Relaxed surfaces of SrCrO2H (P4/mmm)

Miller indices refer to the conventional cell with roughly a = 4.0 Å, c = 3.6 Å. A slab's termination, or an adsorbate's site, needn't be the most stable one. Unless it was free, the lattice is the bulk crystal's, which may come from another functional.

A (112) slab with CO added as an adsorbate (1 C, 10 Cr, 10 H, 21 O and 10 Sr atoms, net moment 2 μB), relaxed in r2SCAN with the first 28 atoms held:
52
Lattice="5.5554 0 0 0 13.1855 0 0 0 22.8783" pbc="T T F"
O 2.893 4.037 6.21
O 2.893 10.629 6.21
H 0.112 6.028 7.233
H 0.112 12.621 7.233
Cr 2.89 2.702 7.257
Sr 2.888 6.157 7.254
Cr 2.889 9.295 7.257
Sr 2.888 12.75 7.254
O 1.489 1.693 7.923
O 4.288 1.693 7.925
O 1.489 8.286 7.924
O 4.288 8.286 7.925
Cr 0.111 0.485 8.611
Cr 0.111 7.077 8.611
H 2.887 3.863 8.664
H 2.887 10.456 8.664
Sr 0.111 3.77 8.757
Sr 0.111 10.363 8.757
O 1.503 5.949 9.441
O 4.274 5.949 9.44
O 1.503 12.542 9.441
O 4.274 12.542 9.44
H 0.112 1.482 10.189
Sr 2.888 1.482 10.189
Cr 2.888 4.779 10.189
H 0.112 8.075 10.189
Sr 2.888 8.075 10.189
Cr 2.888 11.371 10.189
O 1.509 10.188 10.929
O 4.28 10.202 10.945
O 1.514 3.6 10.958
O 4.292 3.619 10.951
Sr 0.114 5.805 11.611
H 2.852 12.314 11.645
Sr 0.081 12.378 11.629
H 2.892 5.705 11.711
Cr 0.116 2.482 11.782
Cr 0.122 9.082 11.763
O 4.267 1.251 12.393
O 1.496 1.213 12.451
O 1.488 7.867 12.452
O 4.298 7.884 12.46
Sr 2.916 3.516 13.139
Cr 2.898 6.92 13.146
Sr 2.904 10.024 13.091
H 0.152 10.133 13.141
H 0.118 3.517 13.164
Cr 2.912 0.464 13.335
O 3.211 12.153 14.049
O 2.918 5.598 14.2
C 2.778 1.315 14.93
O 2.683 1.828 15.966

A (112) slab (10 Cr, 10 H, 20 O and 10 Sr atoms), relaxed in r2SCAN with the first 28 atoms held:
50
Lattice="5.5554 0 0 0 13.1855 0 0 0 22.8783" pbc="T T F"
O 2.893 4.037 6.21
O 2.893 10.629 6.21
H 0.112 6.028 7.233
H 0.112 12.621 7.233
Cr 2.89 2.702 7.257
Sr 2.888 6.157 7.254
Cr 2.889 9.295 7.257
Sr 2.888 12.75 7.254
O 1.489 1.693 7.923
O 4.288 1.693 7.925
O 1.489 8.286 7.924
O 4.288 8.286 7.925
Cr 0.111 0.485 8.611
Cr 0.111 7.077 8.611
H 2.887 3.863 8.664
H 2.887 10.456 8.664
Sr 0.111 3.77 8.757
Sr 0.111 10.363 8.757
O 1.503 5.949 9.441
O 4.274 5.949 9.44
O 1.503 12.542 9.441
O 4.274 12.542 9.44
H 0.112 1.482 10.189
Sr 2.888 1.482 10.189
Cr 2.888 4.779 10.189
H 0.112 8.075 10.189
Sr 2.888 8.075 10.189
Cr 2.888 11.371 10.189
O 1.503 3.607 10.939
O 4.273 3.607 10.939
O 1.502 10.202 10.94
O 4.273 10.2 10.938
Sr 0.11 5.786 11.62
Sr 0.111 12.376 11.618
H 2.888 5.696 11.712
H 2.891 12.288 11.711
Cr 0.11 2.481 11.767
Cr 0.109 9.073 11.766
O 1.486 1.273 12.458
O 4.29 1.271 12.459
O 1.486 7.865 12.458
O 4.287 7.866 12.457
Cr 2.885 0.274 13.125
Sr 2.887 3.403 13.129
H 0.111 3.532 13.142
Cr 2.887 6.863 13.124
Sr 2.886 9.997 13.127
H 0.108 10.126 13.143
O 2.89 5.525 14.167
O 2.871 12.12 14.166

A (112) slab (10 Cr, 10 H, 20 O and 10 Sr atoms), relaxed in HSE06+D4 with the first 28 atoms held:
50
Lattice="5.5554 0 0 0 13.1855 0 0 0 22.8783" pbc="T T F"
O 2.893 4.037 6.21
O 2.893 10.629 6.21
H 0.112 6.028 7.233
H 0.112 12.621 7.233
Cr 2.89 2.702 7.257
Sr 2.888 6.157 7.254
Cr 2.889 9.295 7.257
Sr 2.888 12.75 7.254
O 1.489 1.693 7.923
O 4.288 1.693 7.925
O 1.489 8.286 7.924
O 4.288 8.286 7.925
Cr 0.111 0.485 8.611
Cr 0.111 7.077 8.611
H 2.887 3.863 8.664
H 2.887 10.456 8.664
Sr 0.111 3.77 8.757
Sr 0.111 10.363 8.757
O 1.503 5.949 9.441
O 4.274 5.949 9.44
O 1.503 12.542 9.441
O 4.274 12.542 9.44
H 0.112 1.482 10.189
Sr 2.888 1.482 10.189
Cr 2.888 4.779 10.189
H 0.112 8.075 10.189
Sr 2.888 8.075 10.189
Cr 2.888 11.371 10.189
O 1.503 3.613 10.925
O 4.274 3.613 10.925
O 1.503 10.205 10.925
O 4.274 10.205 10.925
Sr 0.111 5.798 11.6
Sr 0.111 12.391 11.6
H 2.888 5.679 11.698
H 2.888 12.272 11.698
Cr 0.111 2.485 11.755
Cr 0.111 9.078 11.755
O 1.495 1.279 12.431
O 4.282 1.279 12.431
O 1.495 7.872 12.431
O 4.282 7.872 12.431
Cr 2.889 0.258 13.117
Sr 2.889 3.403 13.094
H 0.111 3.537 13.126
Cr 2.889 6.851 13.117
Sr 2.889 9.996 13.094
H 0.111 10.13 13.126
O 2.891 5.504 14.134
O 2.891 12.096 14.134

A (112) slab with CO added as an adsorbate (1 C, 10 Cr, 10 H, 21 O and 10 Sr atoms, net moment 2 μB), relaxed in HSE06+D4 with the first 28 atoms held:
52
Lattice="5.5554 0 0 0 13.1855 0 0 0 22.8783" pbc="T T F"
O 2.893 4.037 6.21
O 2.893 10.629 6.21
H 0.112 6.028 7.233
H 0.112 12.621 7.233
Cr 2.89 2.702 7.257
Sr 2.888 6.157 7.254
Cr 2.889 9.295 7.257
Sr 2.888 12.75 7.254
O 1.489 1.693 7.923
O 4.288 1.693 7.925
O 1.489 8.286 7.924
O 4.288 8.286 7.925
Cr 0.111 0.485 8.611
Cr 0.111 7.077 8.611
H 2.887 3.863 8.664
H 2.887 10.456 8.664
Sr 0.111 3.77 8.757
Sr 0.111 10.363 8.757
O 1.503 5.949 9.441
O 4.274 5.949 9.44
O 1.503 12.542 9.441
O 4.274 12.542 9.44
H 0.112 1.482 10.189
Sr 2.888 1.482 10.189
Cr 2.888 4.779 10.189
H 0.112 8.075 10.189
Sr 2.888 8.075 10.189
Cr 2.888 11.371 10.189
O 1.512 3.604 10.945
O 4.288 3.619 10.937
O 1.509 10.194 10.923
O 4.28 10.206 10.934
Sr 0.114 5.808 11.593
Sr 0.086 12.393 11.602
H 2.889 5.687 11.69
H 2.869 12.322 11.661
Cr 0.112 2.479 11.762
Cr 0.121 9.085 11.755
O 1.493 1.217 12.41
O 4.267 1.248 12.375
O 1.494 7.87 12.433
O 4.292 7.885 12.441
H 0.115 3.514 13.145
Sr 2.914 3.484 13.09
Cr 2.898 6.906 13.144
Sr 2.903 10.024 13.062
H 0.144 10.14 13.125
Cr 2.896 0.408 13.265
O 3.127 12.123 14.06
O 2.917 5.555 14.153
C 2.752 1.179 14.942
O 2.648 1.543 16.02
